Relaxed point defects in V8C7 (P4332)

Each is one defect in a periodic cell, named by the atoms that it adds and removes. Nearby atoms may have rearranged, and its site needn't be the most stable one. Unless it was free, the lattice is the bulk crystal's, which may come from another functional.

One interstitial O atom (C56OV64), relaxed in LDA with the lattice free:
121
Lattice="0.0031 8.1823 -8.1823 -8.1823 8.1823 0.0031 16.3616 -16.3616 16.3616" pbc="T T T"
V -3.212 11.214 -7.173
V -0.995 9.054 -7.126
V -7.176 13.145 -5.16
V -1.172 7.14 -5.075
V -3.05 9.225 -5.134
V -5.089 11.269 -5.084
V -5.158 9.183 -3.227
C 3.077 3.066 -3.065
C 1.024 5.141 -3.103
V 2.92 5.131 -3.113
V -0.872 5.156 -3.092
C -1.026 7.151 -3.078
V -1.005 9.183 -3.089
V -3.11 11.099 -3.052
V -7.138 11.229 -3.051
V -3.087 7.309 -3.029
C -3.101 9.204 -3.038
V -1.04 3.105 -1.179
V 3.091 3.222 -1.074
V -1.055 7.139 -1.05
V 5.27 1.043 -0.985
V 0.869 1.066 -1.008
C 1.025 3.058 -1.022
C 5.114 3.067 -1.029
C -1.028 5.107 -1.028
V 1.004 5.08 -1.005
V -5.068 7.004 -1.048
C -3.077 7.16 -1.034
V -3.029 5.095 -0.876
V -7.116 7.178 0.869
C 3.062 -1.014 1.015
C 7.189 -1.024 1.045
C 1.025 1.022 1.016
C 5.114 1.029 1.007
V 1.175 3.047 0.974
C 3.069 3.034 0.983
V 4.964 3.025 0.996
V -5.137 5.146 1.039
C -3.039 5.085 1.019
C 1.017 5.109 1.023
V 3.049 5.13 1.033
V -0.979 5.263 1.037
V -3.088 7.179 0.999
V 7.179 0.872 1.055
V 3.048 0.977 1.171
V -3.05 5.07 2.915
V 5.134 1.045 3.029
V 0.983 1.172 3.039
C 0.992 3.067 3.03
V 1.005 4.963 3.02
C 3.068 -3.063 3.068
V 3.219 -1.062 3.08
C 5.115 -1.052 3.09
V 7.011 -1.041 3.105
C -1.018 1.022 3.058
C 3.039 0.992 3.058
C -3.064 3.075 3.069
V 3.09 3.084 3.079
C -1.022 5.113 3.065
V -1.067 3.086 3.215
V 3.013 0.992 4.972
C 7.126 -5.083 5.107
V 7.311 -3.024 5.089
C 9.206 -3.035 5.076
V 11.102 -3.043 5.067
C 3.068 -1.032 5.099
C 7.165 -1.027 5.1
V 5.105 -0.876 5.143
C 1.019 1.014 5.105
C 5.087 1.023 5.136
V 5.079 2.922 5.118
V 1.04 3.051 5.126
C 3.077 3.073 5.106
V 1.031 -0.988 5.255
V 7.134 -5.075 7.003
V 11.281 -4.976 7.097
C 3.096 -3.073 7.123
V 3.123 -1.16 7.124
C 5.117 -1.027 7.145
V 7.144 -1.038 7.132
C 7.154 -7.131 7.183
V 9.067 -7.104 7.183
V 13.433 -7.128 7.206
C 9.2 -5.11 7.161
C 7.154 -3.073 7.153
V 9.189 -3.083 7.174
C 1.049 -0.995 7.155
O 3.068 1.023 7.155
V 5.152 -3.093 7.303
V 1.057 -1.013 9.054
C 15.374 -9.203 9.227
C 9.195 -7.159 9.207
C 13.3 -7.15 9.201
V 9.351 -5.123 9.163
C 11.25 -5.14 9.17
C 5.144 -3.101 9.199
C 9.2 -3.062 9.206
V 7.203 -2.916 9.217
C 3.059 -1.026 9.205
V 5.096 -1.005 9.183
V 11.219 -7.214 9.334
V 5.131 -3.112 11.094
C 11.249 -11.245 11.248
C 7.164 -7.159 11.238
C 11.219 -7.188 11.248
V 9.165 -7.008 11.226
C 5.119 -5.108 11.24
C 9.175 -5.112 11.216
C 7.158 -3.067 11.245
V 11.399 -9.244 11.268
C 13.294 -9.235 11.276
V 7.115 -5.095 11.394
C 15.312 -13.266 13.287
C 11.249 -9.202 13.291
V 7.191 -7.181 13.27
C 9.213 -7.165 13.291
V 9.223 -9.161 13.441
C 13.303 -13.286 15.334
C 11.278 -11.245 15.305
C 9.237 -9.17 15.335
C 15.344 -15.31 15.362
